Relaxed structures: Cmcm TiSi2(010) on P21212 Pd7Se4(010)

6 cells of TiSi2(010) on 2 of Pd7Se4(010), with [100] along [100]; the film is strained by −0.6% and −0.8% in the plane and +0.4% along its normal. The learned potential PET-MAD placed the film on the substrate, for up to three pairs of terminations. DFT then relaxed up to 6 Å on each side of the interface, with the rest of the substrate held and the rest of the film rigid, and the same atoms of each slab alone.

The interface (42 Pd, 24 Se, 48 Si and 24 Ti atoms), relaxed in r2SCAN+rVV10:
138
Lattice="0 6.9878 0 -10.6299 0 0 0 0 40.32" pbc="T T F"
Se -9.557 2.273 6.527
Se -4.242 2.273 6.527
Pd -7.953 4.08 6.875
Pd -2.638 4.08 6.875
Se -6.287 5.826 7.132
Se -0.972 5.826 7.132
Pd -7.973 0.608 7.267
Pd -2.658 0.608 7.267
Pd -6.066 2.535 8.089
Pd -0.751 2.535 8.089
Pd -9.896 4.812 8.586
Pd -4.581 4.812 8.586
Se -7.937 3.479 9.394
Se -2.622 3.479 9.394
Se -8.909 6.947 9.447
Se -3.594 6.947 9.447
Pd -6.268 6.966 9.457
Pd -0.953 6.966 9.457
Pd -9.81 2.156 10.3
Pd -4.495 2.156 10.3
Pd -6.178 4.384 10.79
Pd -0.863 4.384 10.79
Se -6.292 1.223 11.692
Se -0.977 1.223 11.692
Pd -7.938 6.382 11.753
Pd -2.623 6.382 11.753
Pd -8.007 2.888 12.247
Pd -2.692 2.888 12.247
Se -9.652 4.716 12.307
Se -4.338 4.716 12.307
Pd -9.768 0.884 13.209
Pd -4.454 0.884 13.209
Pd -6.107 5.668 13.721
Pd -0.792 5.668 13.721
Se -7.975 0 14.574
Se -2.66 0 14.574
Pd -9.691 3.494 14.574
Se -7.065 3.494 14.574
Pd -4.376 3.494 14.574
Se -1.75 3.494 14.574
Pd -6.107 1.32 15.428
Pd -0.792 1.32 15.428
Pd -9.75 6.09 15.895
Pd -4.461 6.087 15.963
Se -9.578 2.244 16.78
Pd -7.888 4.122 16.773
Se -4.465 2.332 16.918
Pd -2.806 4.118 16.956
Pd -2.752 0.704 17.343
Se -1.091 5.816 17.278
Pd -7.856 0.544 17.437
Se -6.193 5.704 17.619
Pd -0.885 2.581 18.234
Pd -6.297 2.711 18.449
Pd -9.838 4.722 18.459
Pd -4.591 4.674 19.303
Pd -1.165 0.048 19.499
Se -9.185 6.92 19.682
Se -8.27 3.375 19.862
Se -2.343 3.579 19.873
Se -3.533 6.719 20.222
Pd -4.313 2.129 20.468
Pd -6.971 1.202 20.648
Pd -10.434 2 20.697
Pd -6.93 5.364 20.689
Pd -0.288 4.919 20.833
Ti -8.992 6.848 22.243
Ti -5.426 3.449 22.313
Ti -5.233 6.88 22.284
Ti -1.843 6.852 22.308
Ti -1.847 3.369 22.376
Ti -8.804 3.468 22.352
Si -7.117 1.603 22.906
Si -3.598 1.681 22.865
Si -0.049 1.66 22.944
Si -3.578 5.09 22.924
Si -7.111 5.235 22.975
Si -0.053 5.121 23.064
Si -8.885 1.645 24.443
Si -5.353 1.652 24.438
Si -1.827 1.637 24.473
Si -5.347 5.144 24.497
Si -1.837 5.125 24.532
Si -8.877 5.161 24.515
Ti -7.121 3.401 25.126
Ti -3.591 3.377 25.115
Ti -0.033 3.385 25.123
Ti -7.114 6.902 25.111
Ti -3.587 6.894 25.113
Ti -0.045 6.892 25.121
Si -3.584 1.646 27.132
Si -0.036 1.645 27.124
Si -7.125 1.651 27.121
Si -8.893 3.393 27.099
Si -5.355 3.393 27.096
Si -1.811 3.392 27.098
Si -7.125 5.14 27.127
Si -3.582 5.139 27.127
Si -0.039 5.141 27.127
Si -8.897 6.89 27.099
Si -5.351 6.89 27.097
Si -1.816 6.888 27.099
Ti -8.897 1.647 29.094
Ti -5.353 1.647 29.094
Ti -1.81 1.647 29.094
Ti -8.897 5.141 29.094
Ti -5.353 5.141 29.094
Ti -1.81 5.141 29.094
Si -7.126 3.394 29.723
Si -3.582 3.394 29.723
Si -0.039 3.394 29.723
Si -7.126 6.888 29.723
Si -3.582 6.888 29.723
Si -0.039 6.888 29.723
Si -8.901 3.392 31.34
Si -5.357 3.392 31.34
Si -1.814 3.392 31.34
Si -8.901 6.886 31.34
Si -5.357 6.886 31.34
Si -1.814 6.886 31.34
Ti -7.128 1.645 31.837
Ti -3.585 1.645 31.837
Ti -0.041 1.645 31.837
Ti -7.128 5.138 31.837
Ti -3.585 5.138 31.837
Ti -0.041 5.138 31.837
Si -8.901 1.645 33.858
Si -5.358 1.645 33.858
Si -1.815 1.645 33.858
Si -7.129 3.396 33.876
Si -3.585 3.396 33.876
Si -0.042 3.396 33.876
Si -8.901 5.139 33.858
Si -5.358 5.139 33.858
Si -1.815 5.139 33.858
Si -7.129 6.889 33.876
Si -3.585 6.889 33.876
Si -0.042 6.889 33.876

The strained slab of Cmcm TiSi2(010) alone (48 Si and 24 Ti atoms), relaxed in r2SCAN+rVV10:
72
Lattice="0 6.9878 0 -10.6299 0 0 0 0 25.6" pbc="T T F"
Si -0.031 5.132 6.62
Ti -8.915 3.391 7.036
Ti -1.778 3.392 7.036
Ti -8.916 6.873 7.036
Ti -1.778 6.873 7.036
Si -7.114 1.638 7.092
Si -3.579 1.638 7.083
Ti -5.347 3.403 7.057
Ti -5.346 6.862 7.057
Si -7.139 5.133 7.427
Si -3.554 5.132 7.429
Si -0.032 1.639 7.463
Si -5.345 1.638 8.924
Si -9.039 5.133 8.91
Si -1.655 5.132 8.911
Si -8.824 1.639 8.989
Si -1.871 1.639 8.986
Si -5.347 5.133 9.045
Ti -0.032 3.318 9.734
Ti -7.13 3.415 9.701
Ti -3.564 3.415 9.702
Ti -3.564 6.849 9.702
Ti -7.13 6.85 9.701
Ti -0.032 6.947 9.734
Si -7.113 1.639 11.691
Si -3.581 1.639 11.691
Si -0.032 1.639 11.714
Si -8.888 3.386 11.676
Si -5.347 3.387 11.671
Si -1.806 3.386 11.676
Si -7.128 5.133 11.704
Si -3.567 5.133 11.704
Si -0.032 5.133 11.698
Si -8.888 6.88 11.676
Si -5.347 6.879 11.671
Si -1.806 6.88 11.676
Ti -8.89 1.64 13.69
Ti -5.347 1.64 13.69
Ti -1.804 1.64 13.69
Ti -8.89 5.134 13.69
Ti -5.347 5.134 13.69
Ti -1.804 5.134 13.69
Si -7.119 3.386 14.319
Si -3.576 3.386 14.319
Si -0.033 3.386 14.319
Si -7.119 6.88 14.319
Si -3.576 6.88 14.319
Si -0.033 6.88 14.319
Si -8.894 3.385 15.936
Si -5.351 3.385 15.936
Si -1.808 3.385 15.936
Si -8.894 6.879 15.936
Si -5.351 6.879 15.936
Si -1.808 6.879 15.936
Ti -7.121 1.637 16.434
Ti -3.578 1.637 16.434
Ti -0.035 1.637 16.434
Ti -7.121 5.131 16.434
Ti -3.578 5.131 16.434
Ti -0.035 5.131 16.434
Si -8.895 1.637 18.454
Si -5.352 1.637 18.454
Si -1.808 1.637 18.454
Si -7.122 3.388 18.472
Si -3.579 3.388 18.472
Si -0.035 3.388 18.472
Si -8.895 5.131 18.454
Si -5.352 5.131 18.454
Si -1.808 5.131 18.454
Si -7.122 6.882 18.472
Si -3.579 6.882 18.472
Si -0.035 6.882 18.472

The interface (42 Pd, 24 Se, 48 Si and 24 Ti atoms), relaxed in r2SCAN+rVV10:
138
Lattice="0 6.9878 0 -10.6299 0 0 0 0 40.96" pbc="T T F"
Pd -10.037 1.115 6.682
Pd -4.722 1.115 6.682
Pd -6.101 5.773 7.133
Pd -0.786 5.773 7.133
Se -8.072 0.121 7.504
Se -2.757 0.121 7.504
Se -7.178 3.69 7.758
Se -1.863 3.69 7.758
Pd -9.871 3.623 7.955
Pd -4.556 3.623 7.955
Pd -6.389 1.47 8.707
Pd -1.075 1.47 8.707
Pd -9.697 6.243 9.109
Pd -4.382 6.243 9.109
Se -9.689 2.231 10.05
Se -4.375 2.231 10.05
Pd -7.97 4.105 10.098
Pd -2.655 4.105 10.098
Se -6.245 5.811 10.644
Se -0.93 5.811 10.644
Pd -7.964 0.619 10.704
Pd -2.649 0.619 10.704
Pd -6.166 2.591 11.592
Pd -0.851 2.591 11.592
Pd -9.838 4.814 12.073
Pd -4.523 4.814 12.073
Se -8.88 0 12.926
Pd -6.254 0 12.926
Se -3.565 0 12.926
Pd -0.939 0 12.926
Se -7.97 3.494 12.926
Se -2.655 3.494 12.926
Pd -9.838 2.174 13.779
Pd -4.523 2.174 13.779
Pd -6.176 4.378 14.291
Pd -0.861 4.378 14.291
Se -6.292 1.223 15.193
Se -0.977 1.223 15.193
Pd -7.938 6.382 15.254
Pd -2.623 6.382 15.254
Pd -8.007 2.888 15.747
Pd -2.692 2.888 15.747
Se -9.652 4.716 15.808
Se -4.338 4.716 15.808
Pd -9.762 0.9 16.693
Pd -4.474 0.894 16.732
Pd -6.139 5.638 17.177
Pd -0.757 5.659 17.254
Se -8.004 0 18.048
Se -2.601 0.07 17.983
Se -7.01 3.411 18.002
Pd -4.429 3.439 18.076
Se -1.805 3.5 18.052
Pd -9.568 3.582 18.149
Pd -0.741 1.399 18.868
Pd -6.176 1.28 19.088
Pd -4.355 5.997 19.234
Pd -9.753 6.124 19.495
Se -9.737 2.45 20.374
Pd -2.733 4.09 20.494
Se -4.534 2.423 20.62
Se -6.325 5.915 20.568
Pd -2.745 0.721 20.709
Se -1.111 5.857 20.827
Pd -8.088 0.721 21.12
Pd -8.171 4.301 21.071
Ti -6.347 2.439 22.796
Ti -9.904 2.454 22.821
Ti -2.912 2.464 22.786
Ti -9.95 5.936 22.808
Ti -2.816 5.901 22.786
Ti -6.413 5.94 22.941
Si -1.095 0.761 23.245
Si -4.61 0.648 23.305
Si -1.078 4.126 23.311
Si -4.624 4.235 23.311
Si -8.157 4.181 23.424
Si -8.159 0.708 23.452
Si -9.969 0.703 24.919
Si -2.837 0.696 24.885
Si -9.951 4.183 24.932
Si -2.848 4.184 24.907
Si -6.365 0.707 24.956
Si -6.373 4.174 24.955
Ti -8.164 2.441 25.592
Ti -4.614 2.44 25.587
Ti -1.085 2.441 25.574
Ti -8.177 5.937 25.59
Ti -4.603 5.934 25.582
Ti -1.075 5.936 25.57
Si -8.166 0.695 27.586
Si -4.62 0.696 27.586
Si -1.078 0.694 27.579
Si -9.939 2.443 27.562
Si -6.391 2.442 27.562
Si -2.851 2.442 27.556
Si -8.166 4.19 27.587
Si -4.62 4.188 27.586
Si -1.079 4.191 27.58
Si -9.937 5.937 27.556
Si -6.393 5.936 27.562
Si -2.846 5.937 27.552
Ti -9.936 0.696 29.558
Ti -6.393 0.696 29.558
Ti -2.85 0.696 29.558
Ti -9.936 4.189 29.558
Ti -6.393 4.189 29.558
Ti -2.85 4.189 29.558
Si -8.165 2.442 30.187
Si -4.622 2.442 30.187
Si -1.079 2.442 30.187
Si -8.165 5.936 30.187
Si -4.622 5.936 30.187
Si -1.079 5.936 30.187
Si -9.94 2.441 31.804
Si -6.397 2.441 31.804
Si -2.854 2.441 31.804
Si -9.94 5.935 31.804
Si -6.397 5.935 31.804
Si -2.854 5.935 31.804
Ti -8.167 0.693 32.301
Ti -4.624 0.693 32.301
Ti -1.081 0.693 32.301
Ti -8.167 4.187 32.301
Ti -4.624 4.187 32.301
Ti -1.081 4.187 32.301
Si -9.941 0.694 34.321
Si -6.398 0.694 34.321
Si -2.854 0.694 34.321
Si -8.168 2.444 34.34
Si -4.625 2.444 34.34
Si -1.081 2.444 34.34
Si -9.941 4.188 34.321
Si -6.398 4.188 34.321
Si -2.854 4.188 34.321
Si -8.168 5.938 34.34
Si -4.625 5.938 34.34
Si -1.081 5.938 34.34

The interface (42 Pd, 24 Se, 48 Si and 24 Ti atoms), relaxed in r2SCAN+rVV10:
138
Lattice="0 6.9878 0 -10.6299 0 0 0 0 40.96" pbc="T T F"
Se -9.557 2.273 6.599
Se -4.242 2.273 6.599
Pd -7.953 4.08 6.947
Pd -2.638 4.08 6.947
Se -6.287 5.826 7.204
Se -0.972 5.826 7.204
Pd -7.973 0.608 7.339
Pd -2.658 0.608 7.339
Pd -6.066 2.535 8.161
Pd -0.751 2.535 8.161
Pd -9.896 4.812 8.658
Pd -4.581 4.812 8.658
Se -7.937 3.479 9.466
Se -2.622 3.479 9.466
Se -8.909 6.947 9.518
Se -3.594 6.947 9.518
Pd -6.268 6.966 9.528
Pd -0.953 6.966 9.528
Pd -9.81 2.156 10.372
Pd -4.495 2.156 10.372
Pd -6.178 4.384 10.862
Pd -0.863 4.384 10.862
Se -6.292 1.223 11.764
Se -0.977 1.223 11.764
Pd -7.938 6.382 11.825
Pd -2.623 6.382 11.825
Pd -8.007 2.888 12.318
Pd -2.692 2.888 12.318
Se -9.652 4.716 12.379
Se -4.338 4.716 12.379
Pd -9.768 0.884 13.281
Pd -4.454 0.884 13.281
Pd -6.107 5.668 13.793
Pd -0.792 5.668 13.793
Se -7.975 0 14.646
Se -2.66 0 14.646
Pd -9.691 3.494 14.646
Se -7.065 3.494 14.646
Pd -4.376 3.494 14.646
Se -1.75 3.494 14.646
Pd -6.107 1.32 15.499
Pd -0.792 1.32 15.499
Pd -9.749 6.087 15.998
Pd -4.471 6.088 15.972
Se -4.358 2.263 16.889
Pd -2.642 4.059 16.868
Se -9.735 2.395 16.962
Pd -8.002 4.124 17.052
Pd -2.557 0.631 17.404
Pd -7.975 0.797 17.488
Se -0.965 5.727 17.472
Se -6.377 5.911 17.455
Pd -6.101 2.692 18.549
Pd -0.946 2.758 18.534
Pd -4.502 4.88 18.623
Pd -9.88 5.045 19.048
Se -3.32 6.839 19.577
Se -9.089 0.381 19.678
Se -3.072 3.236 19.75
Se -7.816 3.832 19.887
Pd -1.248 0.717 20.739
Pd -9.881 2.607 20.806
Pd -7.059 6.29 20.798
Pd -4.864 1.287 20.89
Pd -1.343 4.643 20.874
Pd -5.242 4.196 21.048
Si -1.329 2.686 22.203
Si -4.95 6.264 22.217
Si -8.428 2.724 22.623
Si -1.338 6.228 22.567
Si -8.493 6.252 22.607
Si -4.926 2.703 22.797
Ti -6.719 0.976 23.239
Ti -3.1 0.967 23.183
Ti -10.181 4.481 23.229
Ti -6.762 4.507 23.242
Ti -3.142 4.475 23.168
Ti -10.197 0.988 23.252
Si -4.902 0.986 25.143
Si -1.361 0.991 25.147
Si -3.132 2.733 25.145
Si -4.907 4.494 25.138
Si -1.367 4.479 25.13
Si -3.13 6.229 25.143
Si -8.455 0.995 25.201
Si -10.214 2.739 25.177
Si -6.689 2.74 25.197
Si -8.458 4.489 25.203
Si -10.22 6.232 25.193
Si -6.695 6.245 25.182
Ti -8.456 2.739 27.221
Ti -4.901 2.739 27.175
Ti -1.368 2.738 27.195
Ti -8.448 6.234 27.219
Ti -4.904 6.234 27.192
Ti -1.373 6.231 27.186
Si -10.224 0.992 27.785
Si -6.68 0.992 27.785
Si -3.137 0.992 27.785
Si -10.224 4.486 27.785
Si -6.68 4.486 27.785
Si -3.137 4.486 27.785
Si -8.451 0.99 29.363
Si -4.907 0.99 29.363
Si -1.364 0.99 29.363
Si -8.451 4.484 29.363
Si -4.907 4.484 29.363
Si -1.364 4.484 29.363
Ti -10.222 2.736 29.942
Ti -6.679 2.736 29.942
Ti -3.135 2.736 29.942
Ti -10.222 6.23 29.942
Ti -6.679 6.23 29.942
Ti -3.135 6.23 29.942
Si -8.449 2.74 31.94
Si -4.906 2.74 31.94
Si -1.362 2.74 31.94
Si -8.449 6.234 31.94
Si -4.906 6.234 31.94
Si -1.362 6.234 31.94
Si -10.222 0.992 31.961
Si -6.678 0.992 31.961
Si -3.135 0.992 31.961
Si -10.222 4.486 31.961
Si -6.678 4.486 31.961
Si -3.135 4.486 31.961
Ti -8.451 0.99 33.916
Ti -4.908 0.99 33.916
Ti -1.365 0.99 33.916
Ti -8.451 4.484 33.916
Ti -4.908 4.484 33.916
Ti -1.365 4.484 33.916
Si -10.222 2.736 34.525
Si -6.679 2.736 34.525
Si -3.135 2.736 34.525
Si -10.222 6.23 34.525
Si -6.679 6.23 34.525
Si -3.135 6.23 34.525

The strained slab of Cmcm TiSi2(010) alone (48 Si and 24 Ti atoms), relaxed in r2SCAN+rVV10:
72
Lattice="0 6.9878 0 -10.6299 0 0 0 0 25.6" pbc="T T F"
Si -8.408 2.786 6.96
Si -4.865 2.786 6.96
Si -1.322 2.786 6.96
Si -8.408 6.28 6.96
Si -4.865 6.28 6.96
Si -1.322 6.28 6.96
Ti -10.18 1.04 7.425
Ti -6.637 1.039 7.425
Ti -3.094 1.04 7.425
Ti -10.18 4.533 7.425
Ti -6.637 4.533 7.425
Ti -3.094 4.533 7.425
Si -8.408 1.039 9.399
Si -4.865 1.039 9.399
Si -1.322 1.039 9.399
Si -10.18 2.787 9.408
Si -6.637 2.787 9.408
Si -3.094 2.786 9.408
Si -8.408 4.533 9.398
Si -4.865 4.533 9.399
Si -1.321 4.533 9.399
Si -10.18 6.28 9.408
Si -6.637 6.28 9.408
Si -3.094 6.28 9.408
Ti -8.409 2.787 11.401
Ti -4.865 2.787 11.401
Ti -1.322 2.787 11.401
Ti -8.409 6.28 11.401
Ti -4.865 6.28 11.401
Ti -1.322 6.28 11.401
Si -10.181 1.04 12.017
Si -6.637 1.04 12.017
Si -3.094 1.04 12.017
Si -10.181 4.534 12.017
Si -6.637 4.534 12.017
Si -3.094 4.534 12.017
Si -8.408 1.038 13.594
Si -4.865 1.038 13.594
Si -1.321 1.038 13.594
Si -8.408 4.532 13.594
Si -4.865 4.532 13.594
Si -1.321 4.532 13.594
Ti -10.179 2.784 14.173
Ti -6.636 2.784 14.173
Ti -3.092 2.784 14.173
Ti -10.179 6.278 14.173
Ti -6.636 6.278 14.173
Ti -3.092 6.278 14.173
Si -10.179 1.04 16.192
Si -6.635 1.04 16.192
Si -3.092 1.04 16.192
Si -8.406 2.788 16.171
Si -4.863 2.788 16.171
Si -1.319 2.788 16.171
Si -10.179 4.534 16.192
Si -6.635 4.534 16.192
Si -3.092 4.534 16.192
Si -8.406 6.282 16.171
Si -4.863 6.282 16.171
Si -1.319 6.282 16.171
Ti -8.408 1.038 18.147
Ti -4.865 1.038 18.147
Ti -1.322 1.038 18.147
Ti -8.408 4.532 18.147
Ti -4.865 4.532 18.147
Ti -1.322 4.532 18.147
Si -10.179 2.784 18.756
Si -6.636 2.784 18.756
Si -3.092 2.784 18.756
Si -10.179 6.278 18.756
Si -6.636 6.278 18.756
Si -3.092 6.278 18.756
